Relaxed structures: Fm-3m Ag(100) on Pm-3m KTaO3(100)

4 cells of Ag(100) on 2 of KTaO3(100), with [01-1] along [011]; the film is strained by −2.5% and −2.5% in the plane and +3.3% along its normal. The learned potential PET-MAD placed the film on the substrate, for up to three pairs of terminations. DFT then relaxed up to 6 Å on each side of the interface, with the rest of the substrate held and the rest of the film rigid, and the same atoms of each slab alone.

The interface (Ag24K10O30Ta10), relaxed in r2SCAN+rVV10:
74
Lattice="3.982 3.982 0 -3.982 3.982 0 0 0 48" pbc="T T F"
K 3.977 3.984 7.339
O -1.988 5.972 7.482
Ta -1.99 5.973 9.263
O -0.054 1.966 9.4
O -2.013 3.926 9.403
O 2.012 4.031 9.406
O 0.053 5.991 9.406
Ta -1.99 1.99 9.677
K -3.981 3.98 11.5
K 0 3.981 11.476
O 1.992 5.971 11.523
O -1.991 5.971 11.57
Ta -1.991 1.991 13.531
O 0 1.991 13.531
Ta 1.991 1.991 13.531
O -1.991 3.982 13.531
O 1.991 3.982 13.531
O 0 5.973 13.531
K 0 0 15.522
O -1.991 1.991 15.522
O 1.991 1.991 15.522
K 0 3.982 15.522
Ta -1.991 1.991 17.513
O 0 1.991 17.513
Ta 1.991 1.991 17.513
O -1.991 3.982 17.513
O 1.991 3.982 17.513
O 0 5.973 17.513
K 0 0 19.504
O -1.991 1.991 19.504
O 1.991 1.991 19.504
K 0 3.982 19.504
Ta -1.991 1.991 21.495
O 0 1.991 21.495
Ta 1.991 1.991 21.495
O -1.991 3.982 21.495
O 1.991 3.982 21.495
O 0 5.973 21.495
K 0 0 23.539
O -1.991 1.991 23.473
O 1.99 1.992 23.498
K 0.001 3.981 23.509
Ta -1.989 5.971 25.341
O 0.047 2.009 25.589
O 1.974 3.935 25.589
O -1.97 4.028 25.584
O -0.045 5.952 25.584
Ta -1.99 1.99 25.714
O -1.998 1.999 27.518
K 0.009 3.973 27.473
Ag -2.089 2.092 29.937
Ag -0.098 0.1 30.139
Ag 1.87 2.114 30.187
Ag -0.129 4.113 30.379
Ag -0.136 2.085 32.251
Ag -2.134 4.082 32.26
Ag 1.9 4.12 32.251
Ag -0.098 6.119 32.26
Ag 1.874 2.111 34.341
Ag -0.117 4.101 34.347
Ag -0.118 0.12 34.374
Ag -2.107 2.11 34.374
Ag -0.117 2.11 36.466
Ag -2.108 4.101 36.466
Ag 1.874 4.101 36.466
Ag -0.117 6.092 36.466
Ag 1.868 2.105 38.581
Ag -0.123 4.096 38.581
Ag 3.859 4.096 38.581
Ag 1.868 6.087 38.581
Ag -0.123 2.106 40.662
Ag -2.114 4.097 40.662
Ag 1.868 4.097 40.662
Ag -0.123 6.088 40.662

The strained slab of Fm-3m Ag(100) alone (Ag24), relaxed in r2SCAN+rVV10:
24
Lattice="3.982 3.982 0 -3.982 3.982 0 0 0 24" pbc="T T F"
Ag -0.117 0.12 6.75
Ag -2.108 2.111 6.75
Ag 1.874 2.111 6.75
Ag -0.117 4.102 6.75
Ag -0.117 2.111 8.831
Ag -2.108 4.102 8.831
Ag 1.874 4.102 8.831
Ag -0.117 6.093 8.831
Ag -0.115 0.12 10.946
Ag -2.106 2.111 10.946
Ag 1.876 2.111 10.946
Ag -0.115 4.102 10.946
Ag -0.113 2.112 13.054
Ag -2.104 4.103 13.054
Ag 1.878 4.103 13.054
Ag -0.113 6.094 13.054
Ag 1.872 2.107 15.169
Ag -0.119 4.098 15.169
Ag 3.863 4.098 15.169
Ag 1.872 6.089 15.169
Ag -0.119 2.108 17.25
Ag -2.11 4.099 17.25
Ag 1.872 4.099 17.25
Ag -0.119 6.09 17.25
